Relaxed crystal structures

CrP (Pnma), relaxed in LDA:
{"group": "Pnma", "cell": {"a": 5.245, "b": 2.997, "c": 5.849}, "sites": [["Cr", "4c", 0.0088, 0.25, 0.1895], ["P", "4c", 0.1822, 0.25, 0.5643]]}

Tm2Cr2C3 (C2/m), relaxed in r2SCAN:
{"group": "C2/m", "cell": {"a": 10.384, "b": 3.335, "c": 5.453, "beta": 106.21}, "sites": [["Tm", "4i", 0.3923, 0, 0.6839], ["Cr", "4i", 0.1551, 0, 0.8857], ["C", "2a", 0, 0, 0], ["C", "4i", 0.2834, 0, 0.2338]]}

HfCrSi (Pnma), relaxed in LDA:
{"group": "Pnma", "cell": {"a": 6.607, "b": 3.377, "c": 7.729}, "sites": [["Hf", "4c", 0.0432, 0.25, 0.1688], ["Cr", "4c", 0.124, 0.25, 0.5596], ["Si", "4c", 0.2596, 0.25, 0.8666]]}

TbCr6Ge6 (Amm2), relaxed in r2SCAN:
{"group": "Amm2", "cell": {"a": 8.282, "b": 9.384, "c": 5.304}, "sites": [["Tb", "2a", 0, 0, 0], ["Cr", "4c", 0.2528, 0, 0.4799], ["Cr", "8f", 0.251, 0.2437, 0.2623], ["Ge", "4c", 0.3475, 0, 0.9803], ["Ge", "4d", 0, 0.1623, 0.5073], ["Ge", "4e", 0.5, 0.1646, 0.5145]]}

ZrCr2 (Cmcm), relaxed in r2SCAN:
{"group": "Cmcm", "cell": {"a": 5.386, "b": 8.686, "c": 17.063}, "sites": [["Zr", "8f", 0, 0.1458, 0.1559], ["Zr", "8f", 0, 0.4851, 0.0934], ["Cr", "4a", 0, 0, 0], ["Cr", "4c", 0, 0.6316, 0.25], ["Cr", "8d", 0.25, 0.25, 0], ["Cr", "8f", 0, 0.1862, 0.6245], ["Cr", "8g", 0.2488, 0.8899, 0.25]]}

ErCr4Al8 (I4/mmm), relaxed in r2SCAN:
{"group": "I4/mmm", "cell": {"a": 8.986, "c": 5.182}, "sites": [["Er", "2a", 0, 0, 0], ["Cr", "8f", 0.25, 0.25, 0.25], ["Al", "8i", 0.3481, 0, 0], ["Al", "8j", 0.2752, 0.5, 0]]}

ErV4Al8 (I4/mmm), relaxed in r2SCAN:
{"group": "I4/mmm", "cell": {"a": 9.035, "c": 5.332}, "sites": [["Er", "2a", 0, 0, 0], ["V", "8f", 0.25, 0.25, 0.25], ["Al", "8i", 0.3307, 0, 0], ["Al", "8j", 0.275, 0.5, 0]]}
